Relaxed structures from a DFT study of Hf on Ru's site at the basal ⟨a⟩ edge dislocation in Ru (P63/mmc)

They can include metastable forms and reference structures, such as a clean host or a free molecule. Learned potentials proposed many of the starting structures, and made any amorphous part.

The defect in the dipole's cell (HfRu743), relaxed in PBEsol with the first 500 atoms held:
744
Lattice="41.8698 0 0 0.0729 25.5336 2.3305 0 0 9.3219" pbc="T T T"
Ru 9.901 5.577 0.554
Ru 15.733 1.311 0.733
Ru 7.262 1.406 0.698
Ru 10.095 1.443 0.69
Ru 12.938 1.419 0.696
Ru 16.022 5.474 0.738
Ru 13.245 5.621 0.669
Ru 26.88 0.746 0.822
Ru 29.653 0.678 0.839
Ru 24.102 0.865 0.804
Ru 21.319 1.009 0.784
Ru 18.534 1.159 0.763
Ru 26.981 4.971 0.786
Ru 24.264 5.072 0.781
Ru 21.541 5.201 0.775
Ru 18.815 5.339 0.767
Ru 8.628 3.496 1.405
Ru 11.547 3.532 1.365
Ru 31.076 15.544 1.428
Ru 28.512 15.559 1.446
Ru 20.036 3.173 1.536
Ru 17.249 3.324 1.504
Ru 14.428 3.473 1.461
Ru 25.691 7.139 1.548
Ru 28.376 7.061 1.546
Ru 28.44 11.312 1.517
Ru 25.809 11.398 1.529
Ru 23.187 11.537 1.545
Ru 25.926 15.669 1.498
Ru 23.345 15.846 1.531
Ru 28.304 2.821 1.577
Ru 25.554 2.906 1.566
Ru 22.799 3.031 1.552
Ru 23.013 7.254 1.551
Ru 20.35 7.39 1.56
Ru 17.712 7.539 1.58
Ru 15.136 7.723 1.636
Ru 20.576 11.691 1.563
Ru 17.971 11.848 1.583
Ru 15.368 11.998 1.605
Ru 7.533 12.089 1.621
Ru 10.146 12.115 1.636
Ru 12.755 12.094 1.623
Ru 20.738 16.004 1.55
Ru 18.112 16.15 1.561
Ru 4.835 16.262 1.568
Ru 7.493 16.35 1.574
Ru 15.468 16.273 1.569
Ru 10.153 16.38 1.577
Ru 12.812 16.356 1.575
Ru 12.62 7.874 1.74
Ru 10.159 7.818 1.769
Ru 11.422 5.6 2.842
Ru 8.68 5.588 2.918
Ru 28.592 17.646 2.932
Ru 31.086 17.719 2.886
Ru 33.555 17.657 2.933
Ru 8.665 1.425 3.028
Ru 11.523 1.447 3.008
Ru 14.332 1.374 3.049
Ru 28.467 13.443 3.032
Ru 26.085 17.808 3.018
Ru 36.075 17.835 3.034
Ru 25.491 0.802 3.143
Ru 22.711 0.936 3.125
Ru 19.927 1.083 3.104
Ru 17.135 1.235 3.081
Ru 28.34 4.937 3.118
Ru 25.622 5.018 3.114
Ru 22.904 5.135 3.109
Ru 20.179 5.269 3.102
Ru 17.424 5.408 3.087
Ru 14.637 5.551 3.055
Ru 28.409 9.181 3.082
Ru 25.753 9.265 3.088
Ru 23.11 9.389 3.096
Ru 20.483 9.535 3.108
Ru 17.877 9.694 3.126
Ru 25.853 13.541 3.052
Ru 23.251 13.691 3.074
Ru 20.646 13.848 3.094
Ru 18.035 14.002 3.112
Ru 15.413 14.139 3.127
Ru 7.516 14.218 3.138
Ru 12.781 14.225 3.141
Ru 10.149 14.255 3.145
Ru 23.505 17.998 3.076
Ru 38.666 18.003 3.083
Ru 20.871 18.149 3.099
Ru 41.309 18.143 3.099
Ru 2.106 18.274 3.105
Ru 18.208 18.285 3.106
Ru 4.784 18.389 3.108
Ru 15.529 18.399 3.109
Ru 7.47 18.469 3.11
Ru 10.157 18.503 3.111
Ru 12.845 18.476 3.11
Ru 23.964 22.217 3.147
Ru 21.185 22.365 3.122
Ru 1.918 22.499 3.104
Ru 18.419 22.509 3.104
Ru 4.67 22.621 3.091
Ru 15.664 22.633 3.09
Ru 7.418 22.709 3.08
Ru 10.166 22.745 3.076
Ru 12.916 22.717 3.08
Ru 28.269 0.706 3.165
Ru 15.295 9.866 3.158
Ru 7.577 9.971 3.202
Ru 10.145 9.992 3.228
Ru 12.716 9.982 3.209
Ru 26.804 22.048 3.212
Ru 35.439 22.073 3.187
Ru 29.651 22.044 3.258
Ru 32.563 22.01 3.283
Ru 10.095 3.496 3.707
Ru 12.965 3.523 3.729
Ru 15.847 3.402 3.819
Ru 7.219 3.535 3.766
Ru 29.798 15.538 3.765
Ru 32.359 15.541 3.765
Ru 27.219 15.601 3.803
Ru 24.638 15.758 3.849
Ru 6.004 24.78 3.836
Ru 14.339 24.794 3.835
Ru 8.776 24.852 3.818
Ru 11.563 24.857 3.816
Ru 26.929 2.857 3.902
Ru 24.178 2.965 3.89
Ru 21.42 3.101 3.875
Ru 18.645 3.248 3.851
Ru 27.032 7.095 3.877
Ru 24.351 7.192 3.88
Ru 21.679 7.32 3.885
Ru 19.028 7.463 3.896
Ru 16.419 7.627 3.931
Ru 27.124 11.348 3.852
Ru 24.496 11.463 3.868
Ru 21.881 11.614 3.884
Ru 19.273 11.769 3.903
Ru 16.671 11.926 3.925
Ru 14.065 12.057 3.946
Ru 22.046 15.927 3.871
Ru 19.427 16.079 3.886
Ru 3.511 16.205 3.895
Ru 16.792 16.215 3.895
Ru 6.163 16.311 3.901
Ru 14.141 16.321 3.902
Ru 8.823 16.374 3.906
Ru 11.482 16.376 3.906
Ru 25.163 20.055 3.914
Ru 37.018 20.067 3.911
Ru 22.414 20.2 3.89
Ru 39.795 20.197 3.889
Ru 0.649 20.329 3.881
Ru 19.677 20.339 3.882
Ru 3.369 20.455 3.876
Ru 16.955 20.466 3.876
Ru 6.086 20.557 3.871
Ru 8.803 20.618 3.868
Ru 11.521 20.618 3.868
Ru 14.239 20.567 3.871
Ru 25.485 24.225 3.919
Ru 22.684 24.381 3.895
Ru 19.899 24.53 3.872
Ru 17.116 24.674 3.852
Ru 13.884 7.835 4.021
Ru 8.841 12.116 3.961
Ru 11.449 12.112 3.962
Ru 34.244 19.921 3.964
Ru 28.156 19.956 4.011
Ru 28.278 24.123 3.964
Ru 31.118 24.094 3.968
Ru 8.9 7.882 4.086
Ru 11.399 7.853 4.086
Ru 30.942 19.965 4.109
Ru 10.269 5.571 5.209
Ru 29.826 17.681 5.232
Ru 32.326 17.655 5.23
Ru 13.051 5.58 5.301
Ru 27.34 17.704 5.299
Ru 34.816 17.721 5.333
Ru 21.319 1.009 5.445
Ru 18.533 1.158 5.423
Ru 15.732 1.314 5.398
Ru 7.263 1.408 5.362
Ru 10.099 1.441 5.35
Ru 12.938 1.415 5.354
Ru 26.981 4.971 5.446
Ru 24.264 5.072 5.442
Ru 21.542 5.2 5.436
Ru 18.805 5.34 5.428
Ru 16.055 5.485 5.403
Ru 27.08 9.217 5.416
Ru 24.429 9.324 5.422
Ru 21.794 9.461 5.431
Ru 19.177 9.613 5.447
Ru 29.773 13.424 5.356
Ru 27.157 13.481 5.372
Ru 24.552 13.614 5.393
Ru 21.949 13.77 5.415
Ru 19.341 13.926 5.434
Ru 24.804 17.913 5.388
Ru 37.364 17.922 5.394
Ru 22.193 18.076 5.422
Ru 39.986 18.074 5.423
Ru 0.77 18.21 5.434
Ru 19.542 18.219 5.433
Ru 3.444 18.335 5.437
Ru 16.87 18.346 5.438
Ru 6.126 18.435 5.439
Ru 14.188 18.442 5.44
Ru 8.813 18.493 5.441
Ru 11.502 18.498 5.441
Ru 0.54 22.431 5.442
Ru 19.799 22.439 5.442
Ru 3.295 22.563 5.428
Ru 17.041 22.574 5.428
Ru 6.044 22.671 5.416
Ru 8.793 22.734 5.408
Ru 11.54 22.739 5.406
Ru 14.29 22.681 5.415
Ru 26.879 0.745 5.482
Ru 29.655 0.68 5.501
Ru 24.102 0.865 5.465
Ru 16.585 9.782 5.469
Ru 14.003 9.938 5.516
Ru 16.725 14.076 5.45
Ru 6.198 14.183 5.463
Ru 8.833 14.246 5.474
Ru 14.098 14.19 5.466
Ru 11.465 14.251 5.474
Ru 25.371 22.137 5.498
Ru 36.843 22.145 5.501
Ru 22.573 22.291 5.466
Ru 8.864 9.995 5.552
Ru 11.425 9.997 5.553
Ru 28.251 22.013 5.587
Ru 31.119 22.04 5.611
Ru 33.997 21.997 5.553
Ru 8.654 3.524 6.037
Ru 11.563 3.492 6.06
Ru 14.411 3.491 6.104
Ru 31.078 15.544 6.089
Ru 28.507 15.555 6.109
Ru 10.173 24.868 6.145
Ru 28.303 2.821 6.237
Ru 25.555 2.905 6.227
Ru 22.8 3.03 6.213
Ru 20.034 3.174 6.195
Ru 17.253 3.323 6.17
Ru 25.691 7.139 6.209
Ru 28.375 7.061 6.207
Ru 23.013 7.254 6.212
Ru 20.35 7.39 6.219
Ru 17.717 7.541 6.242
Ru 28.44 11.312 6.177
Ru 25.809 11.4 6.19
Ru 23.187 11.538 6.206
Ru 20.576 11.691 6.224
Ru 17.971 11.849 6.244
Ru 25.928 15.674 6.16
Ru 23.345 15.846 6.192
Ru 20.739 16.005 6.21
Ru 18.112 16.15 6.222
Ru 4.835 16.262 6.229
Ru 7.493 16.349 6.235
Ru 15.468 16.273 6.23
Ru 10.152 16.38 6.238
Ru 12.812 16.356 6.235
Ru 23.795 20.131 6.23
Ru 38.414 20.13 6.224
Ru 21.04 20.27 6.215
Ru 41.158 20.264 6.215
Ru 2.01 20.394 6.209
Ru 18.316 20.404 6.209
Ru 4.727 20.509 6.204
Ru 15.597 20.52 6.204
Ru 7.445 20.594 6.2
Ru 10.162 20.626 6.198
Ru 12.879 20.6 6.2
Ru 24.083 24.305 6.236
Ru 21.291 24.456 6.213
Ru 18.507 24.604 6.193
Ru 4.617 24.726 6.174
Ru 15.727 24.736 6.174
Ru 7.388 24.823 6.159
Ru 12.949 24.831 6.153
Ru 15.139 7.734 6.302
Ru 15.369 11.998 6.266
Ru 7.533 12.088 6.28
Ru 10.145 12.115 6.297
Ru 12.755 12.094 6.286
Ru 26.579 19.988 6.261
Ru 35.618 19.996 6.271
Ru 29.694 24.09 6.309
Ru 32.552 24.109 6.29
Ru 26.886 24.164 6.268
Ru 10.139 7.82 6.431
Ru 12.633 7.89 6.387
Ru 32.526 19.946 6.404
Ru 29.79 19.934 6.478
Ru 8.727 5.606 7.514
Ru 31.066 17.72 7.548
Ru 11.46 5.591 7.553
Ru 33.562 17.645 7.607
Ru 28.604 17.662 7.579
Ru 17.135 1.237 7.741
Ru 8.673 1.441 7.674
Ru 11.529 1.432 7.689
Ru 14.325 1.382 7.705
Ru 14.614 5.551 7.693
Ru 28.409 9.181 7.743
Ru 25.753 9.266 7.749
Ru 28.466 13.443 7.695
Ru 25.854 13.541 7.713
Ru 23.251 13.691 7.735
Ru 26.087 17.817 7.684
Ru 36.074 17.832 7.694
Ru 23.509 18.001 7.739
Ru 38.669 18.001 7.742
Ru 7.418 22.709 7.742
Ru 10.167 22.744 7.737
Ru 12.915 22.716 7.74
Ru 28.265 0.705 7.822
Ru 25.493 0.8 7.807
Ru 22.712 0.935 7.785
Ru 19.926 1.083 7.765
Ru 28.34 4.937 7.779
Ru 25.622 5.018 7.775
Ru 22.904 5.135 7.77
Ru 20.178 5.269 7.763
Ru 17.427 5.41 7.752
Ru 23.109 9.389 7.757
Ru 20.483 9.535 7.768
Ru 17.878 9.694 7.788
Ru 15.296 9.871 7.82
Ru 20.646 13.849 7.755
Ru 18.035 14.002 7.772
Ru 15.413 14.14 7.789
Ru 7.516 14.219 7.8
Ru 12.781 14.225 7.801
Ru 10.149 14.255 7.806
Ru 20.871 18.149 7.758
Ru 41.309 18.143 7.761
Ru 2.105 18.275 7.767
Ru 18.207 18.285 7.767
Ru 4.785 18.389 7.769
Ru 15.53 18.399 7.77
Ru 7.469 18.47 7.771
Ru 10.158 18.503 7.772
Ru 12.845 18.476 7.771
Ru 23.968 22.215 7.813
Ru 21.182 22.366 7.782
Ru 1.919 22.499 7.765
Ru 18.419 22.508 7.765
Ru 4.671 22.622 7.751
Ru 15.664 22.633 7.752
Ru 7.572 9.978 7.861
Ru 10.147 9.992 7.889
Ru 12.711 9.979 7.872
Ru 32.588 22.04 7.914
Ru 26.789 22.065 7.855
Ru 35.429 22.061 7.863
Ru 29.669 22.006 7.952
Ru 7.233 3.523 8.403
Ru 10.09 3.501 8.373
Ru 12.978 3.547 8.415
Ru 29.799 15.545 8.422
Ru 32.359 15.534 8.429
Ru 21.419 3.101 8.536
Ru 18.647 3.249 8.515
Ru 15.836 3.402 8.469
Ru 27.032 7.094 8.539
Ru 24.351 7.193 8.541
Ru 21.679 7.32 8.545
Ru 27.124 11.346 8.514
Ru 24.496 11.464 8.529
Ru 21.881 11.613 8.545
Ru 27.218 15.601 8.463
Ru 24.641 15.761 8.508
Ru 22.045 15.927 8.533
Ru 19.428 16.078 8.547
Ru 39.789 20.197 8.549
Ru 0.649 20.33 8.542
Ru 19.678 20.338 8.543
Ru 3.37 20.455 8.537
Ru 16.956 20.466 8.537
Ru 6.086 20.557 8.532
Ru 8.803 20.615 8.529
Ru 11.521 20.622 8.529
Ru 14.238 20.566 8.532
Ru 19.899 24.531 8.533
Ru 17.116 24.675 8.513
Ru 6.003 24.781 8.498
Ru 8.778 24.85 8.479
Ru 14.338 24.793 8.495
Ru 11.565 24.858 8.479
Ru 26.929 2.857 8.563
Ru 24.178 2.964 8.551
Ru 19.03 7.463 8.559
Ru 16.42 7.631 8.595
Ru 19.273 11.769 8.564
Ru 16.671 11.928 8.587
Ru 8.841 12.112 8.62
Ru 11.449 12.118 8.625
Ru 14.064 12.053 8.607
Ru 3.511 16.204 8.556
Ru 16.792 16.216 8.557
Ru 6.163 16.312 8.562
Ru 14.141 16.32 8.564
Ru 8.823 16.373 8.567
Ru 11.483 16.377 8.567
Ru 27.972 19.916 8.646
Ru 34.109 19.956 8.64
Ru 25.195 20.064 8.578
Ru 37.046 20.061 8.569
Ru 22.405 20.2 8.551
Ru 28.279 24.119 8.621
Ru 31.122 24.092 8.628
Ru 25.484 24.228 8.584
Ru 22.684 24.38 8.554
Ru 13.888 7.837 8.66
Ru 8.905 7.877 8.739
Ru 11.405 7.865 8.753
Ru 31.312 19.96 8.766
Ru 29.821 17.669 9.887
Ru 32.321 17.66 9.899
Ru 29.773 13.418 10.015
Ru 27.158 13.485 10.033
Ru 27.336 17.702 9.981
Ru 34.813 17.72 9.978
Ru 24.803 17.91 10.046
Ru 27.08 9.218 10.076
Ru 24.429 9.323 10.083
Ru 21.794 9.461 10.093
Ru 19.177 9.613 10.107
Ru 16.581 9.779 10.133
Ru 24.551 13.611 10.053
Ru 21.949 13.771 10.076
Ru 19.341 13.926 10.095
Ru 16.725 14.075 10.112
Ru 6.198 14.181 10.124
Ru 8.833 14.248 10.134
Ru 11.465 14.249 10.136
Ru 14.098 14.192 10.126
Ru 37.364 17.924 10.055
Ru 22.192 18.076 10.081
Ru 39.985 18.074 10.086
Ru 0.77 18.21 10.094
Ru 19.542 18.219 10.095
Ru 3.444 18.335 10.098
Ru 16.87 18.346 10.099
Ru 6.126 18.434 10.101
Ru 14.188 18.444 10.101
Ru 8.813 18.495 10.102
Ru 11.502 18.497 10.102
Ru 22.571 22.291 10.124
Ru 0.54 22.431 10.102
Ru 19.8 22.439 10.104
Ru 3.295 22.563 10.089
Ru 17.041 22.575 10.089
Ru 6.044 22.671 10.077
Ru 8.793 22.735 10.068
Ru 11.541 22.739 10.069
Ru 14.289 22.68 10.076
Ru 14.004 9.938 10.177
Ru 8.863 10.001 10.21
Ru 11.424 9.991 10.218
Ru 28.238 21.991 10.223
Ru 33.982 22.011 10.238
Ru 25.381 22.137 10.17
Ru 36.852 22.145 10.153
Ru 31.124 22.035 10.268
Ru 4.617 24.724 10.837
Ru 15.725 24.739 10.833
Ru 7.392 24.823 10.816
Ru 12.953 24.833 10.817
Ru 10.167 24.869 10.807
Ru 26.602 19.988 10.945
Ru 35.639 19.993 10.914
Ru 23.791 20.129 10.887
Ru 38.411 20.131 10.888
Ru 21.041 20.27 10.877
Ru 41.159 20.264 10.876
Ru 2.01 20.394 10.87
Ru 18.316 20.404 10.87
Ru 4.728 20.509 10.865
Ru 15.597 20.52 10.865
Ru 7.445 20.593 10.861
Ru 10.162 20.626 10.859
Ru 12.88 20.6 10.861
Ru 26.892 24.157 10.934
Ru 24.082 24.303 10.898
Ru 21.292 24.456 10.874
Ru 18.506 24.604 10.854
Ru 29.687 24.105 10.951
Ru 32.544 24.093 10.967
Ru 29.75 19.946 11.086
Ru 32.478 19.928 11.131
Ru 4.475 1.297 0.739
Ru 4.181 5.469 0.748
Ru 7.107 5.578 0.68
Ru 32.438 0.683 0.838
Ru 35.21 0.746 0.819
Ru 37.987 0.859 0.806
Ru 40.771 0.999 0.787
Ru 1.682 1.144 0.763
Ru 29.696 4.914 0.788
Ru 32.411 4.918 0.788
Ru 35.126 4.971 0.783
Ru 37.843 5.062 0.784
Ru 40.579 5.188 0.779
Ru 1.44 5.331 0.765
Ru 0.201 3.162 1.536
Ru 2.97 3.309 1.513
Ru 5.793 3.469 1.456
Ru 31.059 7.032 1.545
Ru 33.74 7.063 1.545
Ru 39.115 7.254 1.548
Ru 31.071 11.281 1.511
Ru 33.703 11.316 1.517
Ru 36.334 11.41 1.529
Ru 38.963 11.546 1.545
Ru 33.65 15.556 1.456
Ru 36.23 15.687 1.505
Ru 38.817 15.855 1.535
Ru 41.43 16.001 1.55
Ru 31.048 2.79 1.58
Ru 33.796 2.822 1.576
Ru 36.54 2.901 1.566
Ru 39.3 3.026 1.553
Ru 36.427 7.141 1.551
Ru 41.79 7.385 1.558
Ru 2.564 7.529 1.575
Ru 5.154 7.698 1.621
Ru 41.582 11.692 1.559
Ru 2.319 11.838 1.58
Ru 4.922 11.985 1.602
Ru 2.191 16.14 1.561
Ru 7.665 7.889 1.708
Ru 5.604 5.535 3.046
Ru 31.076 13.421 3.021
Ru 33.688 13.448 3.037
Ru 36.595 0.795 3.143
Ru 39.379 0.929 3.123
Ru 0.294 1.069 3.104
Ru 3.075 1.22 3.083
Ru 5.878 1.364 3.05
Ru 31.054 4.908 3.118
Ru 33.772 4.937 3.116
Ru 36.484 5.009 3.113
Ru 39.209 5.135 3.118
Ru 0.071 5.255 3.102
Ru 2.809 5.399 3.093
Ru 31.066 9.157 3.078
Ru 33.726 9.186 3.081
Ru 36.381 9.279 3.087
Ru 39.031 9.388 3.102
Ru 41.667 9.541 3.105
Ru 2.407 9.683 3.121
Ru 4.994 9.85 3.15
Ru 36.298 13.556 3.052
Ru 38.905 13.695 3.078
Ru 41.517 13.851 3.093
Ru 2.261 13.993 3.11
Ru 4.884 14.128 3.126
Ru 38.25 22.214 3.148
Ru 41.03 22.359 3.119
Ru 31.043 0.666 3.172
Ru 33.827 0.706 3.159
Ru 4.379 3.385 3.817
Ru 37.755 7.193 3.837
Ru 40.47 7.319 3.841
Ru 29.756 11.286 3.844
Ru 32.387 11.29 3.843
Ru 34.941 15.612 3.811
Ru 29.676 2.796 3.911
Ru 32.423 2.798 3.909
Ru 35.169 2.854 3.902
Ru 37.925 2.945 3.876
Ru 40.678 3.078 3.862
Ru 1.581 3.234 3.857
Ru 29.718 7.038 3.876
Ru 32.4 7.04 3.875
Ru 35.092 7.097 3.875
Ru 1.239 7.455 3.892
Ru 3.865 7.608 3.92
Ru 35.021 11.355 3.854
Ru 37.654 11.49 3.856
Ru 40.272 11.631 3.872
Ru 1.016 11.766 3.9
Ru 3.62 11.915 3.922
Ru 6.226 12.044 3.942
Ru 37.52 15.776 3.851
Ru 40.12 15.931 3.873
Ru 0.874 16.074 3.886
Ru 36.745 24.232 3.919
Ru 39.541 24.374 3.893
Ru 0.453 24.52 3.873
Ru 3.231 24.66 3.855
Ru 6.41 7.811 3.982
Ru 33.952 24.122 3.957
Ru 40.771 1.002 5.445
Ru 1.686 1.143 5.424
Ru 4.475 1.293 5.398
Ru 29.697 4.918 5.45
Ru 32.407 4.914 5.448
Ru 35.122 4.964 5.445
Ru 37.819 5.018 5.427
Ru 40.606 5.147 5.422
Ru 1.437 5.324 5.428
Ru 4.213 5.463 5.406
Ru 6.978 5.612 5.356
Ru 29.737 9.161 5.411
Ru 32.391 9.162 5.41
Ru 35.05 9.229 5.413
Ru 37.686 9.384 5.406
Ru 40.373 9.519 5.414
Ru 1.111 9.612 5.442
Ru 32.379 13.42 5.356
Ru 34.993 13.496 5.374
Ru 37.603 13.622 5.395
Ru 40.211 13.776 5.416
Ru 0.955 13.924 5.433
Ru 3.571 14.063 5.448
Ru 32.439 0.679 5.499
Ru 35.206 0.744 5.481
Ru 37.987 0.863 5.463
Ru 3.71 9.763 5.464
Ru 6.283 9.925 5.505
Ru 39.644 22.288 5.46
Ru 5.783 3.458 6.131
Ru 33.644 15.563 6.115
Ru 31.049 2.789 6.241
Ru 33.792 2.82 6.238
Ru 36.533 2.888 6.235
Ru 39.3 3.035 6.214
Ru 0.208 3.149 6.206
Ru 2.978 3.309 6.17
Ru 31.062 7.032 6.206
Ru 33.739 7.064 6.202
Ru 36.384 7.137 6.214
Hf 39.114 7.251 6.212
Ru 41.832 7.386 6.225
Ru 2.569 7.525 6.229
Ru 31.07 11.281 6.172
Ru 33.7 11.319 6.179
Ru 36.328 11.424 6.197
Ru 38.962 11.532 6.205
Ru 41.587 11.705 6.228
Ru 2.322 11.841 6.241
Ru 36.23 15.686 6.167
Ru 38.818 15.842 6.194
Ru 41.431 16.003 6.213
Ru 2.191 16.14 6.222
Ru 38.147 24.301 6.235
Ru 40.931 24.447 6.213
Ru 1.843 24.589 6.195
Ru 5.151 7.697 6.28
Ru 4.923 11.985 6.263
Ru 35.339 24.161 6.268
Ru 7.674 7.877 6.383
Ru 3.077 1.22 7.744
Ru 5.874 1.362 7.714
Ru 5.582 5.54 7.724
Ru 31.067 9.157 7.739
Ru 33.726 9.185 7.742
Ru 36.392 9.267 7.744
Ru 31.075 13.421 7.682
Ru 33.687 13.447 7.696
Ru 36.3 13.549 7.715
Ru 38.905 13.699 7.738
Ru 31.049 0.665 7.832
Ru 33.822 0.707 7.825
Ru 36.598 0.802 7.803
Ru 39.379 0.932 7.787
Ru 0.291 1.073 7.766
Ru 31.055 4.909 7.779
Ru 33.77 4.938 7.778
Ru 36.496 5.021 7.771
Ru 39.212 5.081 7.803
Ru 0.057 5.266 7.761
Ru 2.814 5.399 7.752
Ru 39.03 9.448 7.785
Ru 41.658 9.526 7.763
Ru 2.408 9.684 7.782
Ru 4.993 9.847 7.811
Ru 41.515 13.844 7.756
Ru 2.261 13.992 7.772
Ru 4.884 14.128 7.786
Ru 38.256 22.218 7.805
Ru 41.027 22.357 7.782
Ru 40.697 3.08 8.54
Ru 1.58 3.238 8.515
Ru 4.372 3.386 8.487
Ru 29.717 7.039 8.537
Ru 32.401 7.039 8.538
Ru 35.091 7.098 8.539
Ru 29.756 11.288 8.504
Ru 32.386 11.287 8.504
Ru 35.021 11.352 8.513
Ru 37.643 11.488 8.534
Ru 40.281 11.632 8.546
Ru 34.939 15.611 8.472
Ru 37.52 15.772 8.513
Ru 40.121 15.93 8.534
Ru 0.873 16.072 8.547
Ru 0.452 24.518 8.534
Ru 3.232 24.661 8.516
Ru 29.676 2.797 8.57
Ru 32.421 2.798 8.571
Ru 35.171 2.859 8.562
Ru 37.907 2.946 8.554
Ru 37.745 7.192 8.575
Ru 40.482 7.321 8.581
Ru 1.242 7.456 8.553
Ru 3.865 7.606 8.584
Ru 1.016 11.762 8.561
Ru 3.62 11.912 8.581
Ru 6.225 12.048 8.604
Ru 33.953 24.125 8.622
Ru 36.745 24.228 8.578
Ru 39.542 24.386 8.555
Ru 6.413 7.812 8.659
Ru 32.38 13.423 10.018
Ru 34.996 13.489 10.035
Ru 29.737 9.16 10.071
Ru 32.394 9.162 10.071
Ru 35.052 9.223 10.073
Ru 37.707 9.336 10.085
Ru 40.353 9.47 10.094
Ru 1.108 9.607 10.101
Ru 3.705 9.763 10.125
Ru 37.603 13.627 10.059
Ru 40.211 13.778 10.08
Ru 0.953 13.921 10.094
Ru 3.571 14.063 10.109
Ru 39.642 22.287 10.123
Ru 6.285 9.924 10.166
Ru 35.344 24.165 10.926
Ru 38.144 24.303 10.896
Ru 40.933 24.447 10.874
Ru 1.842 24.591 10.855
